Relaxed structures: P63cm YInO3(10-10) on F-43m BeTe(100)

2 cells of YInO3(10-10) on 10 of BeTe(100), with [1-210] along [02-1]; the film is strained by +2.9% and +0.6% in the plane and −1.5% along its normal. The learned potential PET-MAD placed the film on the substrate, for up to three pairs of terminations. DFT then relaxed up to 6 Å on each side of the interface, with the rest of the substrate held and the rest of the film rigid, and the same atoms of each slab alone.

The interface (70 Be, 48 In, 144 O, 70 Te and 48 Y atoms), relaxed in r2SCAN+rVV10:
380
Lattice="-3.9915 11.9745 0 -11.9745 -3.9915 0 0 0 53.76" pbc="T T F"
Te -5.982 -0.202 7.173
Te -9.977 0.2 7.176
Te -1.994 0.2 7.176
Te -9.974 3.789 7.173
Te -1.991 3.789 7.173
Te -13.968 4.192 7.176
Te -5.985 4.192 7.176
Te -13.965 7.781 7.173
Te -5.982 7.781 7.173
Te -9.977 8.183 7.176
Be -9.898 -1.996 7.418
Be -13.89 1.995 7.418
Be -5.907 1.995 7.418
Be -9.898 5.987 7.418
Be -5.907 9.978 7.418
Be -11.971 -3.981 8.638
Be -11.971 -0.008 8.64
Be -7.98 0.01 8.638
Be -3.988 -0.008 8.64
Be -11.971 4.002 8.638
Be -7.979 3.984 8.64
Be -3.988 4.002 8.638
Be -11.971 7.975 8.64
Be -7.98 7.993 8.638
Be -3.988 7.975 8.64
Te -11.96 -1.996 10.096
Te -7.998 -1.993 10.087
Te -11.989 1.998 10.087
Te -7.968 1.995 10.096
Te -4.006 1.998 10.087
Te -11.96 5.987 10.096
Te -7.998 5.99 10.087
Te -3.977 5.987 10.096
Te -7.968 9.978 10.096
Te -4.006 9.981 10.087
Be -9.979 -1.996 11.494
Be -5.987 -1.996 11.494
Be -9.979 1.996 11.494
Be -5.987 1.996 11.494
Be -1.996 1.996 11.494
Be -13.97 5.987 11.494
Be -9.979 5.987 11.494
Be -5.987 5.987 11.494
Be -1.996 5.987 11.494
Be -5.987 9.979 11.494
Te -9.979 0 12.905
Te -5.987 0 12.905
Te -1.996 0 12.905
Te -13.97 3.991 12.905
Te -9.979 3.991 12.905
Te -5.987 3.991 12.905
Te -1.996 3.991 12.905
Te -13.97 7.983 12.905
Te -9.979 7.983 12.905
Te -5.987 7.983 12.905
Be -11.975 0 14.316
Be -7.983 0 14.316
Be -3.991 0 14.316
Be 0 0 14.316
Be -11.975 3.991 14.316
Be -7.983 3.991 14.316
Be -3.991 3.991 14.316
Be -11.975 7.983 14.316
Be -7.983 7.983 14.316
Be -3.991 7.983 14.316
Te -11.975 -1.996 15.727
Te -7.983 -1.996 15.727
Te -11.975 1.996 15.727
Te -7.983 1.996 15.727
Te -3.991 1.996 15.727
Te -11.975 5.987 15.727
Te -7.983 5.987 15.727
Te -3.991 5.987 15.727
Te -7.983 9.979 15.727
Te -3.991 9.979 15.727
Be -9.979 -1.996 17.138
Be -5.987 -1.996 17.138
Be -9.979 1.996 17.138
Be -5.987 1.996 17.138
Be -1.996 1.996 17.138
Be -13.97 5.987 17.138
Be -9.979 5.987 17.138
Be -5.987 5.987 17.138
Be -1.996 5.987 17.138
Be -5.987 9.979 17.138
Te -9.979 0 18.55
Te -5.987 0 18.55
Te -1.996 0 18.55
Te -13.97 3.991 18.55
Te -9.979 3.991 18.55
Te -5.987 3.991 18.55
Te -1.996 3.991 18.55
Te -13.97 7.983 18.55
Te -9.979 7.983 18.55
Te -5.987 7.983 18.55
Be -3.972 -0.021 19.948
Be -3.993 4.003 19.939
Be -11.971 7.959 19.92
Be -11.963 -0.021 19.968
Be -8.014 0.027 19.954
Be -11.964 4.002 19.962
Be -7.988 4.044 19.961
Be -7.982 7.965 19.954
Be -3.994 7.971 19.971
Be -4.008 11.935 19.974
Te -8.05 -2.019 21.266
Te -4.017 1.996 21.299
Te -12.044 -2.038 21.376
Te -11.909 1.996 21.371
Te -8.041 2.072 21.368
Te -11.936 6.002 21.366
Te -7.93 6.012 21.42
Te -3.954 5.974 21.359
Te -7.958 9.939 21.351
Te -4.012 9.94 21.436
Be -6.056 -1.895 22.611
Be -10.015 -2.123 22.706
Be -13.904 1.987 22.735
Be -6.006 1.972 22.672
Be -2.109 1.974 22.78
Be -13.932 5.959 22.779
Be -5.887 5.964 22.848
Be -9.944 6.061 22.814
Be -9.975 2.135 22.884
Be -6.007 9.884 22.873
Te -6.415 0.037 23.989
Te -9.942 8.158 24.049
Te -10.025 -0.074 24.054
Te -2.357 -0.058 24.15
Te -13.594 3.962 24.08
Te -5.849 3.894 24.155
Te -2.093 3.972 24.174
Te -14.127 7.952 24.233
Te -9.906 4.28 24.543
Te -5.761 7.762 24.53
Be -4.627 -0.565 25.259
Be -11.997 -0.422 25.302
Be -7.682 4.883 25.329
Be -12.032 8.266 25.28
Be -3.362 7.506 25.5
O -4.612 -1.066 26.667
O -7.198 5.022 26.749
O -11.795 8.242 26.746
O -11.827 -0.386 26.779
In -9.483 -0.026 26.805
In -11.497 5.757 26.802
In -5.142 5.772 26.753
O -3.169 6.839 26.817
In -2.587 -0.204 26.973
O -9.734 2.014 27.032
O -5.562 9.977 27.008
O -13.526 5.616 27.064
Y -15.42 6.849 27.108
Y -9.455 8.714 27.086
O -7.477 0.433 27.177
O -0.762 0.687 27.182
Y -7.586 2.633 27.16
Y -1.782 4.856 27.193
O -3.905 4.243 27.284
O -9.681 6.55 27.293
O -12.637 2.152 28.538
O -9.611 -1.197 28.575
O -3.569 0.726 28.632
O -5.949 2.277 28.581
O -5.651 6.685 28.607
O -14.479 8.149 28.613
O -7.917 8.291 28.564
In -12.514 8.926 28.621
Y -11.953 -1.986 28.67
Y -5.975 -0.032 28.674
In -3.88 2.824 28.739
In -10.556 2.869 28.679
Y -13.93 4.065 28.705
O -11.521 4.709 28.712
Y -8.074 5.955 28.729
In -5.8 8.804 28.653
O -10.503 9.657 28.812
O -1.818 3.449 28.922
O -8.51 3.647 28.922
O -3.74 9.446 28.933
O -0.799 0.506 30.339
O -7.502 0.625 30.331
O -2.82 6.493 30.305
In -9.487 -0.102 30.437
In -4.844 5.885 30.423
O -9.501 6.66 30.383
O -12.439 7.801 30.436
O -6.486 9.754 30.448
In -2.819 -0.122 30.462
Y -12.965 0.963 30.532
O -10.525 1.759 30.47
Y -6.976 2.982 30.535
O -4.538 3.787 30.501
In -11.475 5.907 30.459
Y -14.954 6.959 30.524
Y -8.957 8.957 30.524
O -11.486 -0.827 30.648
O -4.883 -0.713 30.631
O -13.475 5.162 30.648
O -6.9 5.29 30.64
Y -12.405 -2.176 32.261
O -8.774 -0.999 32.262
Y -6.419 -0.181 32.261
O -2.798 1.037 32.26
O -5.823 2.065 32.261
O -12.585 2.396 32.261
In -10.488 2.891 32.262
In -3.837 2.889 32.26
O -8.424 3.394 32.261
O -1.879 3.714 32.261
Y -14.401 3.811 32.261
O -10.77 4.989 32.262
Y -8.415 5.806 32.261
O -4.793 7.024 32.26
O -7.819 8.052 32.261
O -14.581 8.383 32.261
In -12.484 8.879 32.262
In -5.833 8.876 32.26
O -10.419 9.381 32.261
O -3.875 9.701 32.261
O -11.51 -0.837 33.902
O -4.906 -0.688 33.901
O -13.506 5.15 33.902
O -6.902 5.299 33.901
In -9.496 -0.1 34.044
In -2.842 -0.1 34.047
Y -12.975 0.966 34.045
O -10.48 1.774 34.047
Y -6.989 2.97 34.046
O -4.506 3.808 34.043
In -11.492 5.888 34.044
In -4.838 5.887 34.047
Y -14.97 6.953 34.045
O -12.476 7.761 34.047
Y -8.984 8.957 34.046
O -6.501 9.795 34.043
O -0.8 0.473 34.194
O -7.511 0.651 34.193
O -2.796 6.46 34.194
O -9.507 6.638 34.193
O -1.797 3.467 35.679
O -8.508 3.643 35.683
O -3.793 9.454 35.679
O -10.504 9.631 35.683
Y -11.976 -2.027 35.829
O -9.482 -1.22 35.83
Y -5.99 -0.024 35.83
O -3.509 0.813 35.831
In -10.494 2.894 35.834
In -3.839 2.894 35.826
Y -13.972 3.96 35.829
O -11.478 4.767 35.83
Y -7.986 5.964 35.83
O -5.505 6.801 35.831
In -12.49 8.881 35.834
In -5.835 8.881 35.826
O -12.509 2.157 35.972
O -5.903 2.305 35.973
O -14.505 8.144 35.972
O -7.898 8.292 35.973
O -4.825 -0.929 37.614
O -11.587 -0.598 37.614
In -9.49 -0.102 37.615
In -2.839 -0.105 37.613
O -7.426 0.4 37.614
O -0.881 0.72 37.614
Y -13.403 0.818 37.614
O -9.772 1.995 37.615
Y -7.417 2.813 37.614
O -3.796 4.03 37.613
O -6.821 5.059 37.614
O -13.583 5.389 37.614
In -11.486 5.885 37.615
In -4.835 5.882 37.613
O -9.422 6.387 37.614
O -2.877 6.707 37.614
Y -15.399 6.805 37.614
O -11.768 7.982 37.615
Y -9.413 8.8 37.614
O -5.791 10.018 37.613
O -12.508 2.157 39.255
O -5.904 2.305 39.255
O -14.504 8.144 39.255
O -7.899 8.293 39.255
Y -11.977 -2.028 39.398
O -9.482 -1.22 39.4
Y -5.991 -0.024 39.399
O -3.508 0.814 39.396
In -10.494 2.894 39.397
In -3.84 2.894 39.4
Y -13.972 3.96 39.398
O -11.478 4.767 39.4
Y -7.986 5.963 39.399
O -5.503 6.801 39.396
In -12.489 8.881 39.397
In -5.835 8.881 39.4
O -1.798 3.466 39.547
O -8.509 3.645 39.546
O -3.793 9.454 39.547
O -10.504 9.632 39.546
O -0.799 0.473 41.032
O -7.51 0.65 41.035
O -2.795 6.46 41.032
O -9.506 6.637 41.035
In -9.496 -0.1 41.187
In -2.841 -0.1 41.179
Y -12.974 0.967 41.182
O -10.48 1.773 41.183
Y -6.988 2.97 41.183
O -4.507 3.807 41.184
In -11.492 5.887 41.187
In -4.837 5.888 41.179
Y -14.97 6.954 41.182
O -12.476 7.761 41.183
Y -8.984 8.957 41.183
O -6.503 9.794 41.184
O -11.511 -0.837 41.325
O -4.905 -0.689 41.326
O -13.507 5.15 41.325
O -6.901 5.299 41.326
Y -12.426 -2.169 42.922
Y -6.434 -0.19 42.926
In -10.501 2.924 42.946
In -3.832 2.872 42.947
O -8.435 3.413 42.948
O -1.89 3.725 42.95
Y -14.422 3.818 42.922
Y -8.43 5.797 42.926
In -12.497 8.911 42.946
In -5.828 8.859 42.947
O -10.431 9.4 42.948
O -3.886 9.713 42.95
O -8.786 -0.947 43.007
O -2.784 1.012 42.997
O -5.825 2.061 42.98
O -12.585 2.384 42.979
O -10.782 5.04 43.007
O -4.78 6.999 42.997
O -7.821 8.049 42.98
O -14.58 8.371 42.979
O -11.519 -0.806 44.529
O -4.888 -0.738 44.53
O -13.515 5.181 44.529
O -6.883 5.249 44.53
O -10.436 1.832 44.732
O -4.439 3.789 44.731
O -12.431 7.819 44.732
O -6.434 9.777 44.731
In -2.773 -0.149 44.803
In -9.474 -0.008 44.807
Y -12.972 0.97 44.804
Y -6.981 2.956 44.806
In -4.769 5.839 44.803
In -11.469 5.979 44.807
Y -14.968 6.958 44.804
Y -8.977 8.944 44.806
O -0.74 0.519 44.912
O -7.445 0.68 44.918
O -2.735 6.507 44.912
O -9.441 6.667 44.918
Y -11.838 -1.977 46.315
Y -5.841 0.008 46.317
Y -13.833 4.01 46.315
Y -7.837 5.995 46.317
In -8.567 -2.808 46.403
O -6.645 -2.126 46.37
In -3.727 2.636 46.399
In -10.562 3.179 46.403
O -1.783 3.245 46.367
O -8.641 3.861 46.37
In -5.722 8.624 46.399
O -3.778 9.233 46.367
O -9.698 -1.044 46.574
O -3.571 0.546 46.572
O -5.746 2.241 46.598
O -12.415 2.282 46.596
O -11.694 4.943 46.574
O -5.567 6.533 46.572
O -7.742 8.229 46.598
O -14.411 8.269 46.596

The strained slab of P63cm YInO3(10-10) alone (48 In, 144 O and 48 Y atoms), relaxed in r2SCAN+rVV10:
240
Lattice="-3.9915 11.9745 0 -11.9745 -3.9915 0 0 0 33.6" pbc="T T F"
O -3.666 3.847 6.949
O -5.662 9.834 6.949
O -4.731 -1.136 6.992
O -11.624 -0.414 6.992
O -9.779 2.224 6.951
O -6.726 4.851 6.992
O -13.62 5.573 6.992
O -11.775 8.211 6.951
In -2.82 -0.397 7.108
In -9.652 0.14 7.109
O -7.62 0.479 7.134
O -0.992 0.552 7.134
In -4.816 5.59 7.108
In -11.648 6.127 7.109
O -9.616 6.466 7.134
O -2.988 6.539 7.134
Y -13.532 0.739 7.215
Y -7.562 2.784 7.214
Y -15.528 6.727 7.215
Y -9.558 8.771 7.214
O -12.573 2.124 8.619
O -5.963 2.251 8.617
O -14.569 8.112 8.619
O -7.959 8.238 8.617
Y -11.999 -2.05 8.698
Y -6.013 -0.051 8.697
In -3.861 2.798 8.716
In -10.564 2.946 8.719
Y -13.995 3.937 8.698
Y -8.009 5.936 8.697
In -5.857 8.785 8.716
In -12.56 8.933 8.719
O -9.596 -1.223 8.765
O -3.593 0.727 8.764
O -11.591 4.765 8.765
O -5.589 6.714 8.764
O -1.802 3.441 8.976
O -8.533 3.671 8.975
O -3.798 9.428 8.976
O -10.528 9.658 8.975
O -0.824 0.472 10.407
O -7.535 0.644 10.408
O -2.819 6.459 10.407
O -9.531 6.632 10.408
O -10.524 1.785 10.511
O -4.522 3.75 10.508
O -12.52 7.772 10.511
O -6.518 9.738 10.508
In -9.522 -0.096 10.554
In -2.856 -0.134 10.55
Y -12.969 0.952 10.591
Y -6.984 2.956 10.588
In -11.518 5.892 10.554
In -4.852 5.853 10.55
Y -14.964 6.939 10.591
Y -8.98 8.943 10.588
O -11.526 -0.854 10.7
O -4.918 -0.721 10.702
O -13.521 5.133 10.7
O -6.914 5.266 10.702
Y -12.422 -2.186 12.327
O -8.791 -1.008 12.329
Y -6.436 -0.191 12.328
O -2.814 1.027 12.326
O -5.84 2.055 12.327
O -12.602 2.386 12.327
In -10.505 2.881 12.328
In -3.854 2.879 12.326
O -8.441 3.384 12.328
O -1.896 3.704 12.327
Y -14.418 3.801 12.327
O -10.787 4.979 12.329
Y -8.432 5.797 12.328
O -4.81 7.014 12.326
O -7.836 8.042 12.327
O -14.597 8.373 12.327
In -12.501 8.869 12.328
In -5.849 8.866 12.326
O -10.436 9.371 12.328
O -3.892 9.691 12.327
O -11.527 -0.847 13.969
O -4.923 -0.698 13.968
O -13.522 5.141 13.969
O -6.918 5.289 13.968
In -9.513 -0.109 14.11
In -2.859 -0.11 14.114
Y -12.991 0.956 14.112
O -10.497 1.764 14.113
Y -7.005 2.96 14.112
O -4.522 3.798 14.11
In -11.508 5.878 14.11
In -4.854 5.878 14.114
Y -14.987 6.944 14.112
O -12.493 7.751 14.113
Y -9.001 8.947 14.112
O -6.518 9.785 14.11
O -0.817 0.463 14.261
O -7.527 0.641 14.26
O -2.812 6.45 14.261
O -9.523 6.629 14.26
O -1.814 3.457 15.746
O -8.525 3.634 15.749
O -3.809 9.444 15.746
O -10.521 9.621 15.749
Y -11.993 -2.037 15.896
O -9.499 -1.23 15.896
Y -6.007 -0.034 15.897
O -3.526 0.804 15.897
In -10.511 2.884 15.9
In -3.856 2.884 15.893
Y -13.989 3.95 15.896
O -11.495 4.757 15.896
Y -8.003 5.954 15.897
O -5.522 6.791 15.897
In -12.506 8.871 15.9
In -5.852 8.871 15.893
O -12.526 2.147 16.039
O -5.92 2.295 16.039
O -14.521 8.134 16.039
O -7.915 8.283 16.039
O -4.842 -0.938 17.68
O -11.604 -0.608 17.68
In -9.507 -0.112 17.681
In -2.856 -0.115 17.679
O -7.443 0.39 17.681
O -0.898 0.71 17.68
Y -13.42 0.808 17.68
O -9.789 1.985 17.682
Y -7.434 2.803 17.681
O -3.812 4.02 17.679
O -6.838 5.049 17.68
O -13.6 5.38 17.68
In -11.503 5.875 17.681
In -4.852 5.872 17.679
O -9.438 6.378 17.681
O -2.894 6.698 17.68
Y -15.416 6.795 17.68
O -11.785 7.973 17.682
Y -9.43 8.79 17.681
O -5.808 10.008 17.679
O -12.524 2.147 19.322
O -5.921 2.296 19.321
O -14.52 8.134 19.322
O -7.916 8.283 19.321
Y -11.993 -2.037 19.465
O -9.499 -1.23 19.466
Y -6.007 -0.034 19.465
O -3.525 0.804 19.463
In -10.51 2.884 19.463
In -3.857 2.884 19.467
Y -13.989 3.95 19.465
O -11.495 4.758 19.466
Y -8.003 5.954 19.465
O -5.52 6.791 19.463
In -12.506 8.872 19.463
In -5.852 8.871 19.467
O -1.815 3.456 19.614
O -8.525 3.635 19.613
O -3.81 9.444 19.614
O -10.521 9.622 19.613
O -0.816 0.463 21.099
O -7.527 0.64 21.102
O -2.812 6.45 21.099
O -9.523 6.627 21.102
In -2.858 -0.11 21.245
Y -12.991 0.957 21.249
O -10.497 1.764 21.249
Y -7.005 2.96 21.25
In -4.854 5.878 21.245
Y -14.987 6.944 21.249
O -12.492 7.751 21.249
Y -9.001 8.947 21.25
In -9.513 -0.11 21.253
O -4.524 3.797 21.25
In -11.508 5.878 21.253
O -6.52 9.784 21.25
O -11.528 -0.847 21.392
O -4.922 -0.698 21.392
O -13.524 5.141 21.392
O -6.917 5.289 21.392
Y -12.443 -2.179 22.989
Y -6.451 -0.2 22.993
O -5.842 2.052 23.047
O -12.601 2.374 23.046
In -10.518 2.914 23.013
In -3.849 2.862 23.013
O -8.452 3.403 23.015
O -1.907 3.716 23.016
Y -14.439 3.809 22.989
Y -8.446 5.788 22.993
O -7.838 8.039 23.047
O -14.597 8.361 23.046
In -5.845 8.849 23.013
In -12.514 8.901 23.013
O -10.448 9.39 23.015
O -3.903 9.703 23.016
O -8.803 -0.957 23.073
O -2.801 1.002 23.064
O -10.799 5.031 23.073
O -4.796 6.989 23.064
O -11.536 -0.816 24.596
O -4.904 -0.748 24.597
O -13.532 5.172 24.596
O -6.9 5.24 24.597
O -10.452 1.822 24.799
O -4.455 3.78 24.797
O -12.448 7.809 24.799
O -6.451 9.767 24.797
In -2.79 -0.158 24.869
In -9.491 -0.018 24.874
Y -12.989 0.961 24.87
Y -6.998 2.947 24.873
In -4.786 5.829 24.869
In -11.486 5.969 24.874
Y -14.985 6.948 24.87
Y -8.994 8.934 24.873
O -0.756 0.51 24.978
O -7.462 0.67 24.985
O -2.752 6.497 24.978
O -9.457 6.658 24.985
O -6.662 -2.136 26.436
Y -11.854 -1.987 26.382
Y -5.858 -0.002 26.384
O -1.8 3.236 26.434
O -8.657 3.851 26.436
Y -13.85 4 26.382
Y -7.854 5.986 26.384
O -3.795 9.223 26.434
In -8.583 -2.818 26.47
In -3.744 2.627 26.466
In -10.579 3.169 26.47
In -5.739 8.614 26.466
O -9.715 -1.054 26.64
O -3.588 0.536 26.639
O -11.711 4.934 26.64
O -5.583 6.523 26.639
O -5.763 2.232 26.665
O -12.432 2.272 26.663
O -7.759 8.219 26.665
O -14.428 8.259 26.663
